Relaxed structures: YNi2Zn4

Films of YNi2Zn4 with (001) faces were cut to different thicknesses. Each has the bulk's composition, and bare surfaces. Indices refer to the conventional cell of the ordered crystal (P42/mnm). The in-plane lattice was held at the bulk's, and all atoms relaxed.

YNi2Zn4 (P42/mnm), relaxed in PBEsol (Quantum ESPRESSO):
{"group": "P4_2/mnm", "cell": {"a": 7.141, "c": 4.017}, "sites": [["Ni", "4f", 0.222, 0.778, 0.5], ["Y", "2a", 0, 0, 0], ["Zn", "8i", 0.0944, 0.347, 0.5]]}

The (001) surface of YNi2Zn4 (P42/mnm), 4.0 Å film, relaxed in r2SCAN (VASP):
14
Lattice="7.1888 0 0 0 7.1888 0 0 0 15.0112" pbc="T T F"
Zn 4.24 1.091 6.448
Zn 6.097 2.949 6.448
Zn 1.091 4.24 6.448
Zn 2.949 6.097 6.448
Ni 1.96 1.96 6.577
Ni 5.229 5.229 6.577
Y 0 0 6.922
Y 3.594 3.594 8.089
Ni 5.554 1.634 8.434
Ni 1.634 5.554 8.434
Zn 2.503 0.645 8.563
Zn 0.645 2.503 8.563
Zn 6.543 4.686 8.563
Zn 4.686 6.543 8.563

The (001) surface of YNi2Zn4 (P42/mnm), 4.0 Å film, relaxed in PBEsol (Quantum ESPRESSO):
14
Lattice="7.1409 0 0 0 7.1409 0 0 0 15.0112" pbc="T T F"
Zn 4.214 1.083 6.439
Zn 6.058 2.927 6.439
Zn 1.083 4.214 6.439
Zn 2.927 6.058 6.439
Ni 1.938 1.938 6.586
Ni 5.203 5.203 6.586
Y 0 0 6.95
Y 3.57 3.57 8.061
Ni 5.509 1.632 8.426
Ni 1.632 5.509 8.426
Zn 2.488 0.643 8.572
Zn 0.643 2.488 8.572
Zn 6.498 4.653 8.572
Zn 4.653 6.498 8.572

The (001) surface of YNi2Zn4 (P42/mnm), 6.0 Å film, relaxed in r2SCAN (VASP):
21
Lattice="7.1888 0 0 0 7.1888 0 0 0 17.0225" pbc="T T F"
Zn 4.238 1.087 6.519
Ni 1.965 1.965 6.516
Zn 6.102 2.951 6.519
Zn 1.087 4.238 6.519
Ni 5.223 5.223 6.516
Zn 2.951 6.102 6.519
Y 0 0 6.703
Zn 2.477 0.682 8.511
Ni 5.615 1.574 8.511
Zn 0.682 2.477 8.511
Y 3.594 3.594 8.511
Zn 6.507 4.712 8.511
Ni 1.574 5.615 8.511
Zn 4.712 6.507 8.511
Y 0 0 10.319
Zn 4.238 1.087 10.503
Ni 1.965 1.965 10.507
Zn 6.102 2.951 10.503
Zn 1.087 4.238 10.503
Ni 5.223 5.223 10.507
Zn 2.951 6.102 10.503

The (001) surface of YNi2Zn4 (P42/mnm), 6.0 Å film, relaxed in PBEsol (Quantum ESPRESSO):
21
Lattice="7.1409 0 0 0 7.1409 0 0 0 17.0225" pbc="T T F"
Zn 4.212 1.081 6.517
Ni 1.947 1.947 6.526
Zn 6.06 2.929 6.517
Zn 1.081 4.212 6.517
Ni 5.193 5.193 6.526
Zn 2.929 6.06 6.517
Y 0 0 6.729
Zn 2.465 0.677 8.511
Ni 5.575 1.566 8.511
Zn 0.677 2.465 8.511
Y 3.57 3.57 8.511
Zn 6.464 4.676 8.511
Ni 1.566 5.575 8.511
Zn 4.676 6.464 8.511
Y 0 0 10.293
Zn 4.212 1.081 10.506
Ni 1.947 1.947 10.497
Zn 6.06 2.929 10.506
Zn 1.081 4.212 10.506
Ni 5.193 5.193 10.497
Zn 2.929 6.06 10.506

The (001) surface of YNi2Zn4 (P42/mnm), 8.0 Å film, relaxed in r2SCAN (VASP):
28
Lattice="7.1888 0 0 0 7.1888 0 0 0 19.0337" pbc="T T F"
Zn 4.23 1.065 6.484
Ni 1.931 1.931 6.523
Zn 6.124 2.958 6.484
Zn 1.065 4.23 6.484
Ni 5.258 5.258 6.523
Zn 2.958 6.124 6.484
Y 0 0 6.747
Ni 5.584 1.604 8.445
Y 3.594 3.594 8.384
Ni 1.604 5.584 8.445
Zn 2.476 0.687 8.552
Zn 0.687 2.476 8.552
Zn 6.502 4.713 8.552
Zn 4.713 6.502 8.552
Zn 4.281 1.118 10.482
Zn 6.071 2.908 10.482
Zn 1.118 4.281 10.482
Zn 2.908 6.071 10.482
Y 0 0 10.649
Ni 1.99 1.99 10.589
Ni 5.199 5.199 10.589
Y 3.594 3.594 12.287
Ni 5.526 1.663 12.511
Ni 1.663 5.526 12.511
Zn 2.53 0.636 12.55
Zn 0.636 2.53 12.55
Zn 6.553 4.659 12.55
Zn 4.659 6.553 12.55

The (001) surface of YNi2Zn4 (P42/mnm), 8.0 Å film, relaxed in PBEsol (Quantum ESPRESSO):
28
Lattice="7.1409 0 0 0 7.1409 0 0 0 19.0337" pbc="T T F"
Zn 4.207 1.058 6.488
Ni 1.917 1.917 6.539
Zn 6.083 2.934 6.488
Zn 1.058 4.207 6.488
Ni 5.224 5.224 6.539
Zn 2.934 6.083 6.488
Y 0 0 6.781
Y 3.57 3.57 8.379
Ni 5.545 1.596 8.453
Ni 1.596 5.545 8.453
Zn 2.461 0.68 8.556
Zn 0.68 2.461 8.556
Zn 6.461 4.68 8.556
Zn 4.68 6.461 8.556
Zn 4.25 1.11 10.478
Zn 6.031 2.891 10.478
Zn 1.11 4.25 10.478
Zn 2.891 6.031 10.478
Ni 1.975 1.975 10.581
Ni 5.166 5.166 10.581
Y 0 0 10.655
Y 3.57 3.57 12.252
Zn 2.512 0.636 12.545
Ni 5.487 1.654 12.495
Zn 0.636 2.512 12.545
Zn 6.504 4.629 12.545
Ni 1.654 5.487 12.495
Zn 4.629 6.504 12.545

The (001) surface of YNi2Zn4 (P42/mnm), 10.1 Å film, relaxed in r2SCAN (VASP):
35
Lattice="7.1888 0 0 0 7.1888 0 0 0 21.0449" pbc="T T F"
Zn 4.238 1.072 6.483
Ni 1.947 1.947 6.499
Zn 6.117 2.95 6.483
Zn 1.072 4.238 6.483
Ni 5.242 5.242 6.499
Zn 2.95 6.117 6.483
Y 0 0 6.732
Y 3.594 3.594 8.385
Zn 2.49 0.688 8.526
Ni 5.592 1.597 8.471
Zn 0.688 2.49 8.526
Zn 6.501 4.698 8.526
Ni 1.597 5.592 8.471
Zn 4.698 6.501 8.526
Y 0 0 10.522
Zn 4.272 1.128 10.522
Ni 2.015 2.015 10.522
Zn 6.061 2.917 10.522
Zn 1.128 4.272 10.522
Ni 5.174 5.174 10.522
Zn 2.917 6.061 10.522
Zn 2.49 0.688 12.519
Zn 0.688 2.49 12.519
Zn 6.501 4.698 12.519
Zn 4.698 6.501 12.519
Ni 5.592 1.597 12.574
Ni 1.597 5.592 12.574
Y 3.594 3.594 12.66
Y 0 0 14.313
Ni 1.947 1.947 14.546
Ni 5.242 5.242 14.546
Zn 4.238 1.072 14.562
Zn 6.117 2.95 14.562
Zn 1.072 4.238 14.562
Zn 2.95 6.117 14.562

The (001) surface of YNi2Zn4 (P42/mnm), 10.1 Å film, relaxed in PBEsol (Quantum ESPRESSO):
35
Lattice="7.1409 0 0 0 7.1409 0 0 0 21.0449" pbc="T T F"
Zn 4.214 1.065 6.495
Ni 1.932 1.932 6.531
Zn 6.076 2.927 6.495
Zn 1.065 4.214 6.495
Ni 5.209 5.209 6.531
Zn 2.927 6.076 6.495
Y 0 0 6.773
Y 3.57 3.57 8.399
Zn 2.474 0.68 8.54
Ni 5.554 1.587 8.481
Zn 0.68 2.474 8.54
Zn 6.461 4.667 8.54
Ni 1.587 5.554 8.481
Zn 4.667 6.461 8.54
Y 0 0 10.522
Zn 4.246 1.117 10.522
Ni 2.007 2.007 10.522
Zn 6.024 2.894 10.522
Zn 1.117 4.246 10.522
Ni 5.134 5.134 10.522
Zn 2.894 6.024 10.522
Zn 2.474 0.68 12.505
Zn 0.68 2.474 12.505
Zn 6.461 4.667 12.505
Zn 4.667 6.461 12.505
Ni 5.554 1.587 12.564
Y 3.57 3.57 12.646
Ni 1.587 5.554 12.564
Y 0 0 14.272
Ni 1.932 1.932 14.514
Ni 5.209 5.209 14.514
Zn 4.214 1.065 14.55
Zn 6.076 2.927 14.55
Zn 1.065 4.214 14.55
Zn 2.927 6.076 14.55
